Relaxed point defects in Hf6N (P-31m)

Each is one defect in a periodic cell, named by the atoms that it adds and removes. Nearby atoms may have rearranged, and its site needn't be the most stable one. Unless it was free, the lattice is the bulk crystal's, which may come from another functional.

Os in place of one Hf atom (Hf47N8Os), relaxed in r2SCAN:
56
Lattice="0 0 10.2446 5.5686 9.6451 0 -11.1372 0 0" pbc="T T T"
N -11.077 0.012 0.045
N -8.337 4.839 -0.001
N -2.778 4.806 0.006
N -0.052 9.643 0.014
Os -9.184 0.386 1.281
Hf -6.575 1.554 1.285
Hf -0.901 1.557 1.322
Hf -9.234 3.212 1.274
Hf -3.696 3.236 1.309
Hf -6.516 4.835 1.296
Hf -0.951 4.8 1.291
Hf -3.635 6.419 1.289
Hf 1.88 6.406 1.302
Hf -0.967 8.035 1.284
Hf -6.428 8.124 1.334
Hf 1.785 9.624 1.3
Hf -1.842 0 3.843
Hf -10.201 1.515 3.764
Hf -4.697 1.568 3.81
Hf -1.865 3.232 3.826
Hf -7.419 3.275 3.82
Hf -4.6 4.839 3.815
Hf 0.97 4.795 3.811
Hf -1.849 6.372 3.838
Hf 3.7 6.411 3.823
Hf -4.632 8.093 3.808
Hf 0.88 8.061 3.819
Hf -1.866 9.6 3.775
N -5.593 0 5.11
N -0.001 0.002 5.111
N -2.789 4.807 5.128
N 2.784 4.826 5.118
Hf -6.492 1.567 6.421
Hf -0.895 1.576 6.415
Hf -9.26 3.242 6.415
Hf -3.701 3.238 6.426
Hf -6.531 4.819 6.422
Hf -0.959 4.806 6.421
Hf -3.697 6.399 6.423
Hf 1.872 6.403 6.423
Hf -6.439 8.067 6.441
Hf -0.906 8.067 6.425
Hf -3.742 9.614 6.431
Hf 1.822 9.643 6.416
Hf -7.42 3.267 8.942
Hf 0.978 4.814 8.949
Hf -1.851 6.374 8.939
Hf -1.813 0.006 8.966
Hf -10.209 1.568 8.957
Hf -4.683 1.57 8.951
Hf -1.871 3.226 8.957
Hf -4.597 4.832 8.958
Hf -7.426 6.418 8.961
Hf -4.601 8.105 9.02
Hf 0.896 8.069 8.957
Hf -1.871 9.634 8.966

Os in place of one N atom (Hf48N7Os), relaxed in r2SCAN:
56
Lattice="0 0 10.2446 5.5686 9.6451 0 -11.1372 0 0" pbc="T T T"
Os -11.133 0.003 0.281
Hf -3.659 0.002 1.23
Hf -9.301 3.175 1.23
Hf -3.732 6.474 1.231
Hf -6.405 1.566 1.298
Hf -3.714 3.315 1.298
Hf -6.574 4.771 1.298
Hf -1.005 4.879 1.298
Hf 1.855 6.335 1.298
Hf -0.836 8.084 1.298
Hf -8.961 0.002 1.51
Hf -1.081 1.884 1.511
Hf -6.649 7.766 1.511
Hf -1.829 0.003 3.806
Hf -10.216 1.59 3.806
Hf -4.602 1.583 3.806
Hf -7.461 3.202 3.806
Hf 0.939 4.782 3.806
Hf -4.629 4.868 3.806
Hf -1.892 6.448 3.806
Hf -4.647 8.06 3.807
Hf 0.966 8.068 3.806
Hf -7.304 0.003 3.895
Hf -1.91 3.319 3.895
Hf -7.479 6.331 3.895
N -11.133 0.003 5.086
N -5.526 0.003 5.126
N -8.368 4.792 5.125
N -2.799 4.858 5.126
Hf -9.299 0.002 6.387
Hf -3.754 0.003 6.386
Hf -6.474 1.582 6.429
Hf -0.913 1.59 6.386
Hf -3.693 3.247 6.43
Hf -9.254 3.257 6.386
Hf -6.526 4.824 6.43
Hf -0.957 4.827 6.43
Hf -3.685 6.393 6.387
Hf 1.876 6.403 6.43
Hf -6.481 8.06 6.387
Hf -0.905 8.068 6.43
Hf -1.869 0.003 8.777
Hf -10.196 1.626 8.777
Hf -4.627 8.025 8.778
Hf -4.658 1.585 8.938
Hf -7.431 3.249 8.938
Hf -4.604 4.818 8.938
Hf 0.965 4.832 8.938
Hf -1.862 6.401 8.938
Hf 0.91 8.065 8.938
Hf -7.401 0.003 8.975
Hf -1.862 3.235 8.975
Hf -7.43 6.416 8.975
N -5.515 0.002 10.236
N -8.373 4.783 10.236
N -2.804 4.867 10.236
